Relaxed surfaces of W2Mo3 (I4/mmm)

Miller indices refer to the conventional cell with roughly a = 3.2 Å, c = 15.8 Å. A slab's termination, or an adsorbate's site, needn't be the most stable one. Unless it was free, the lattice is the bulk crystal's, which may come from another functional.

A (001) slab (3 Mo and 2 W atoms), relaxed in RPBE:
5
Lattice="3.1824 0 0 0 3.1824 0 0 0 21.1089" pbc="T T F"
Mo 0 0 7.501
W 1.591 1.591 8.93
Mo 0 0 10.554
W 1.591 1.591 12.179
Mo 0 0 13.608

A (001) slab with O added as an adsorbate (12 Mo, 1 O and 8 W atoms), relaxed in RPBE with the first 12 atoms held:
21
Lattice="6.3648 0 0 0 6.3648 0 0 0 21.1089" pbc="T T F"
Mo 0 0 6.251
Mo 3.182 0 6.251
Mo 0 3.182 6.251
Mo 3.182 3.182 6.251
W 1.591 1.591 7.68
W 4.774 1.591 7.68
W 1.591 4.774 7.68
W 4.774 4.774 7.68
Mo 0 0 9.304
Mo 3.182 0 9.304
Mo 0 3.182 9.304
Mo 3.182 3.182 9.304
W 1.588 1.591 10.929
W 4.777 1.591 10.929
W 1.606 4.774 10.901
W 4.759 4.774 10.901
Mo 3.182 0.085 12.33
Mo 3.182 3.097 12.33
Mo 0 3.355 12.495
Mo 0 6.193 12.495
O 0 4.774 13.819

A (001) slab with O added as an adsorbate (12 Mo, 1 O and 8 W atoms), relaxed in RPBE with the first 12 atoms held:
21
Lattice="6.3648 0 0 0 6.3648 0 0 0 21.1089" pbc="T T F"
Mo 0 0 6.251
Mo 3.182 0 6.251
Mo 0 3.182 6.251
Mo 3.182 3.182 6.251
W 1.591 1.591 7.68
W 4.774 1.591 7.68
W 1.591 4.774 7.68
W 4.774 4.774 7.68
Mo 0 0 9.304
Mo 3.182 0 9.304
Mo 0 3.182 9.304
Mo 3.182 3.182 9.304
W 1.591 1.592 10.841
W 4.774 1.589 10.928
W 1.593 4.774 10.928
W 4.774 4.772 10.933
Mo 0.005 0.006 12.386
Mo 3.177 0.006 12.387
Mo 0 3.183 12.383
Mo 3.177 3.179 12.385
O 1.6 1.579 12.993

A (001) slab (12 Mo and 8 W atoms), relaxed in RPBE with the first 12 atoms held:
20
Lattice="6.3648 0 0 0 6.3648 0 0 0 21.1089" pbc="T T F"
Mo 0 0 6.251
Mo 3.182 0 6.251
Mo 0 3.182 6.251
Mo 3.182 3.182 6.251
W 1.591 1.591 7.68
W 4.774 1.591 7.68
W 1.591 4.774 7.68
W 4.774 4.774 7.68
Mo 0 0 9.304
Mo 3.182 0 9.304
Mo 0 3.182 9.304
Mo 3.182 3.182 9.304
W 1.573 1.591 10.905
W 4.792 1.591 10.905
W 1.61 4.774 10.904
W 4.754 4.774 10.904
Mo 3.182 0.197 12.381
Mo 3.182 2.985 12.381
Mo 0 3.381 12.379
Mo 0 6.166 12.379

A (001) slab with N added as an adsorbate (12 Mo, 1 N and 8 W atoms), relaxed in RPBE with the first 12 atoms held:
21
Lattice="6.3648 0 0 0 6.3648 0 0 0 21.1089" pbc="T T F"
Mo 0 0 6.251
Mo 3.182 0 6.251
Mo 0 3.182 6.251
Mo 3.182 3.182 6.251
W 1.591 1.591 7.68
W 4.774 1.591 7.68
W 1.591 4.774 7.68
W 4.774 4.774 7.68
Mo 0 0 9.304
Mo 3.182 0 9.304
Mo 0 3.182 9.304
Mo 3.182 3.182 9.304
W 4.773 4.774 10.779
W 1.589 1.591 10.936
W 4.773 1.591 10.943
W 1.591 4.774 10.942
Mo 3.249 3.248 12.406
Mo 6.297 3.249 12.409
Mo 3.25 6.298 12.405
Mo 6.298 6.298 12.409
N 4.774 4.774 12.912

A (001) slab (12 Mo and 8 W atoms), relaxed in RPBE with the first 12 atoms held:
20
Lattice="6.3648 0 0 0 6.3648 0 0 0 21.1089" pbc="T T F"
Mo 0 0 6.251
Mo 3.182 0 6.251
Mo 0 3.182 6.251
Mo 3.182 3.182 6.251
W 1.591 1.591 7.68
W 4.774 1.591 7.68
W 1.591 4.774 7.68
W 4.774 4.774 7.68
Mo 0 0 9.304
Mo 3.182 0 9.304
Mo 0 3.182 9.304
Mo 3.182 3.182 9.304
W 1.591 1.591 10.93
W 4.773 1.591 10.929
W 1.591 4.774 10.93
W 4.773 4.774 10.931
Mo 0.001 0 12.353
Mo 3.181 0.002 12.355
Mo 0.002 3.182 12.353
Mo 3.182 3.181 12.355
